Relaxed structures: GaP0.4375Sb0.5625/AlP on GaAs(001)

Each layer is strained to the substrate's lattice, and an alloy is one quasirandom cell.

Bulk GaP0.4375Sb0.5625, strained in its (001) plane (16 Ga, 7 P and 9 Sb atoms), relaxed in r2SCAN+rVV10:
32
Lattice="7.9917 0 0 0 7.9917 0 0 0 11.8746" pbc="T T T"
Ga 0.048 4 0.471
Ga 0.125 0.014 0.596
Ga 3.983 3.817 0.617
Ga 3.836 0.158 0.743
P 1.934 0.081 2.132
Sb 6.022 0.052 2.169
Sb 6.056 3.934 2.154
Sb 1.964 3.967 2.161
Ga 1.987 6.166 3.496
Ga 1.868 1.878 3.676
Ga 5.974 5.985 3.711
Ga 6.183 1.993 3.884
P 0.11 1.965 5.241
Sb 3.951 1.978 5.236
Sb 0.068 6.005 5.215
Sb 3.897 6.019 5.232
Ga 0.135 0.137 6.711
Ga 0.158 3.839 6.682
Ga 3.814 3.995 6.845
Ga 3.833 0.004 6.879
P 1.93 0.038 8.243
Sb 6.031 0.041 8.222
Sb 6.029 3.949 8.229
P 1.931 3.95 8.243
Ga 1.874 5.993 9.514
Ga 1.97 1.992 9.647
Ga 6.179 6.012 9.769
Ga 5.983 1.969 9.904
P 0.051 1.98 11.091
P 3.916 1.957 11.086
P 0.103 6.023 11.091
Sb 3.957 6.011 11.104

A superlattice of the two layers (24 Al, 24 Ga, 33 P and 15 Sb atoms), relaxed in r2SCAN:
96
Lattice="7.9917 0 0 0 7.9917 0 0 0 33.6311" pbc="T T T"
Ga 4.008 3.956 0.628
Ga 7.978 4.003 0.578
Ga 0.087 0.004 0.709
Ga 3.888 0.042 0.755
P 1.966 0.051 2.146
Sb 1.975 3.984 2.171
Sb 6.019 3.954 2.249
Sb 6.008 0.028 2.271
Ga 1.985 6.161 3.536
Ga 1.904 1.875 3.669
Ga 5.975 5.981 3.813
Ga 6.16 1.993 3.938
P 0.127 1.966 5.235
Sb 3.941 1.976 5.283
Sb 0.083 6.004 5.266
Sb 3.881 6.017 5.284
Ga 0.144 0.15 6.727
Ga 0.166 3.826 6.7
Ga 3.831 0.002 6.917
Ga 3.81 3.992 6.88
Sb 6.038 0.046 8.239
Sb 6.034 3.949 8.244
P 1.928 0.043 8.261
P 1.928 3.945 8.263
Ga 1.874 5.993 9.515
Ga 1.968 1.99 9.655
Ga 6.18 6.014 9.782
Ga 5.984 1.973 9.917
P 0.06 1.98 11.09
P 3.906 1.956 11.082
P 0.113 6.025 11.087
Sb 3.948 6.01 11.11
Ga 0.062 4.002 12.329
Ga 0.142 0.014 12.46
Ga 3.958 3.808 12.488
Ga 3.821 0.165 12.613
P 1.929 0.087 14.023
Sb 6.027 0.058 13.984
Sb 6.058 3.926 13.968
Sb 1.952 3.963 14.054
Ga 1.99 6.17 15.386
Ga 5.972 5.984 15.486
Ga 1.838 1.878 15.586
Ga 6.198 1.991 15.685
Sb 3.993 1.973 17.039
Sb 0.017 6.013 17.034
P 0.045 1.963 17.139
Sb 3.954 6.024 17.052
Al 0.033 3.874 18.539
Al 0.001 0.105 18.593
Al 4.008 0.013 18.714
Al 3.966 3.986 18.658
P 1.969 3.973 19.944
P 6.023 3.977 19.887
P 1.974 0.018 19.952
P 6.03 0.02 19.956
Al 1.974 5.991 21.232
Al 6.025 5.98 21.216
Al 1.994 1.998 21.273
Al 6 2.013 21.254
P 4.003 5.989 22.507
P 4.002 2.002 22.554
P 7.989 2.003 22.57
P 7.991 5.989 22.559
Al 3.998 4.005 23.846
Al 4 7.982 23.841
Al 0.001 3.998 23.868
Al 7.989 7.99 23.861
P 2.004 3.999 25.158
P 5.99 3.999 25.16
P 2.003 7.989 25.158
P 5.99 7.988 25.161
Al 2.001 2.002 26.465
Al 5.992 2 26.464
Al 2 5.991 26.468
Al 5.992 5.992 26.467
P 3.998 2.005 27.77
P 7.99 2.003 27.774
P 3.997 5.989 27.771
P 7.99 5.988 27.768
Al 3.994 0.001 29.063
Al 4.003 3.998 29.087
Al 7.983 4.002 29.093
Al 0.001 7.986 29.069
P 2.001 4.003 30.383
P 5.988 4.003 30.422
P 2.002 7.986 30.367
P 5.989 7.988 30.361
Al 1.993 1.994 31.662
Al 5.992 1.968 31.686
Al 2.015 6 31.69
Al 5.978 6.028 31.712
P 0.007 1.971 32.965
P 3.98 1.967 32.968
P 0.012 6.03 32.97
P 3.986 6.023 33.037
